Relaxed structures from a DFT study of CH3C(CH2)N adsorbed on W(110)

They can include metastable forms and reference structures, such as a clean host or a free molecule. Learned potentials proposed many of the starting structures, and made any amorphous part.

A slab (C3H5NW64), relaxed in rev-vdW-DF2 with the first 32 atoms held:
73
Lattice="10.9878 0 0 -3.6626 10.3594 0 0 0 25" pbc="T T F"
W 0 0 6
W 2.747 0 6
W 5.494 0 6
W 8.241 0 6
W -0.916 2.59 6
W 1.831 2.59 6
W 4.578 2.59 6
W 7.325 2.59 6
W -1.831 5.18 6
W 0.916 5.18 6
W 3.663 5.18 6
W 6.41 5.18 6
W -2.747 7.769 6
W 0 7.769 6
W 2.747 7.769 6
W 5.494 7.769 6
W 0.916 1.295 8.243
W 3.663 1.295 8.243
W 6.41 1.295 8.243
W 9.156 1.295 8.243
W 0 3.885 8.243
W 2.747 3.885 8.243
W 5.494 3.885 8.243
W 8.241 3.885 8.243
W -0.916 6.475 8.243
W 1.831 6.475 8.243
W 4.578 6.475 8.243
W 7.325 6.475 8.243
W -1.831 9.064 8.243
W 0.916 9.064 8.243
W 3.663 9.064 8.243
W 6.41 9.064 8.243
W 2.746 0.004 10.488
W 5.495 0.002 10.49
W 10.981 0.004 10.498
W -0.904 2.598 10.493
W 1.834 2.594 10.499
W 4.582 2.588 10.486
W 7.34 2.582 10.504
W -1.825 5.176 10.495
W 0.935 5.191 10.466
W 3.663 5.176 10.492
W 6.407 5.18 10.482
W -2.745 7.765 10.478
W 0.003 7.767 10.488
W 2.751 7.772 10.496
W 5.499 7.766 10.493
W 4.574 10.347 10.468
W -0.915 6.484 12.642
W 6.417 9.03 12.645
W 3.665 9.069 12.643
W 0.986 1.223 12.704
W 3.68 1.287 12.665
W 6.413 1.294 12.658
W 9.179 1.291 12.734
W -0.007 3.866 12.708
W 2.728 3.873 12.658
W 5.497 3.884 12.659
W 8.172 3.948 12.701
W 1.832 6.454 12.651
W 4.578 6.47 12.661
W 7.33 6.482 12.664
W -1.816 9.039 12.654
W 0.927 9.056 12.657
N 9.549 3.112 14.001
C 10.535 1.034 14.614
H 0.589 1.528 14.697
C 9.458 1.99 14.825
H 10.517 0.136 15.242
H 7.552 2.457 15.7
C 8.483 1.934 15.961
H 8.247 0.893 16.222
H 8.919 2.423 16.851

A slab (C3H5NW64), relaxed in rev-vdW-DF2 with the first 32 atoms held:
73
Lattice="10.9878 0 0 -3.6626 10.3594 0 0 0 25" pbc="T T F"
W 0 0 6
W 2.747 0 6
W 5.494 0 6
W 8.241 0 6
W -0.916 2.59 6
W 1.831 2.59 6
W 4.578 2.59 6
W 7.325 2.59 6
W -1.831 5.18 6
W 0.916 5.18 6
W 3.663 5.18 6
W 6.41 5.18 6
W -2.747 7.769 6
W 0 7.769 6
W 2.747 7.769 6
W 5.494 7.769 6
W 0.916 1.295 8.243
W 3.663 1.295 8.243
W 6.41 1.295 8.243
W 9.156 1.295 8.243
W 0 3.885 8.243
W 2.747 3.885 8.243
W 5.494 3.885 8.243
W 8.241 3.885 8.243
W -0.916 6.475 8.243
W 1.831 6.475 8.243
W 4.578 6.475 8.243
W 7.325 6.475 8.243
W -1.831 9.064 8.243
W 0.916 9.064 8.243
W 3.663 9.064 8.243
W 6.41 9.064 8.243
W 0 0.002 10.487
W 2.743 0.004 10.49
W 8.236 0.003 10.493
W -0.918 2.597 10.503
W 1.837 2.582 10.493
W 4.59 2.578 10.507
W 7.336 2.599 10.494
W -1.814 5.182 10.479
W 0.915 5.177 10.49
W 3.656 5.182 10.472
W 6.419 5.183 10.49
W -2.745 7.769 10.494
W 0.002 7.767 10.497
W 2.753 7.765 10.479
W 5.496 7.767 10.48
W 1.823 10.342 10.472
W 7.332 6.484 12.642
W 0.927 9.034 12.627
W 6.423 1.222 12.728
W 9.229 1.232 12.663
W 0.944 1.296 12.669
W 3.69 1.335 12.72
W 8.223 3.834 12.738
W -0.026 3.878 12.666
W 2.754 3.891 12.652
W 5.435 3.954 12.655
W -0.923 6.453 12.658
W 1.834 6.462 12.656
W 4.575 6.493 12.651
W 3.679 9.049 12.657
W -1.82 9.064 12.654
W 6.419 9.057 12.662
N 6.711 3.085 14.001
C 5.167 1.333 14.686
H 4.277 2.029 14.771
C 6.478 1.985 14.821
H 5.06 0.452 15.326
H 8.481 1.853 15.594
C 7.448 1.633 15.909
H 7.375 0.571 16.178
H 7.234 2.236 16.809

A slab (C3H5NW64), relaxed in rev-vdW-DF2 with the first 32 atoms held:
73
Lattice="10.9878 0 0 -3.6626 10.3594 0 0 0 25" pbc="T T F"
W 0 0 6
W 2.747 0 6
W 5.494 0 6
W 8.241 0 6
W -0.916 2.59 6
W 1.831 2.59 6
W 4.578 2.59 6
W 7.325 2.59 6
W -1.831 5.18 6
W 0.916 5.18 6
W 3.663 5.18 6
W 6.41 5.18 6
W -2.747 7.769 6
W 0 7.769 6
W 2.747 7.769 6
W 5.494 7.769 6
W 0.916 1.295 8.243
W 3.663 1.295 8.243
W 6.41 1.295 8.243
W 9.156 1.295 8.243
W 0 3.885 8.243
W 2.747 3.885 8.243
W 5.494 3.885 8.243
W 8.241 3.885 8.243
W -0.916 6.475 8.243
W 1.831 6.475 8.243
W 4.578 6.475 8.243
W 7.325 6.475 8.243
W -1.831 9.064 8.243
W 0.916 9.064 8.243
W 3.663 9.064 8.243
W 6.41 9.064 8.243
W 0.005 -0.001 10.489
W 8.239 0 10.49
W -0.916 2.598 10.498
W 1.84 2.588 10.5
W 4.579 2.571 10.478
W 7.321 2.598 10.513
W -1.818 5.174 10.485
W 0.918 5.175 10.494
W 3.654 5.18 10.487
W 6.434 5.197 10.464
W -2.743 7.769 10.495
W 0.003 7.762 10.495
W 2.747 7.766 10.485
W 5.49 7.769 10.486
W -0.917 10.344 10.477
W 1.832 10.348 10.479
W 7.323 6.467 12.636
W -1.809 9.063 12.65
W 9.236 1.245 12.658
W 0.933 1.292 12.661
W 3.708 1.317 12.688
W 6.493 1.258 12.702
W -0.013 3.864 12.675
W 2.71 3.91 12.682
W 5.416 3.94 12.651
W -0.924 6.442 12.654
W 1.833 6.474 12.665
W 4.568 6.495 12.652
W 0.942 9.085 12.65
W 3.678 9.062 12.666
W 6.427 9.056 12.664
W 8.21 3.841 12.753
N 6.69 2.883 14.016
C 4.266 2.917 14.439
H 4.194 1.771 14.64
C 5.629 3.451 14.752
H 3.487 3.406 15.058
H 6.8 4.927 15.768
C 5.901 4.317 15.942
H 5.054 4.987 16.149
H 6.075 3.692 16.836
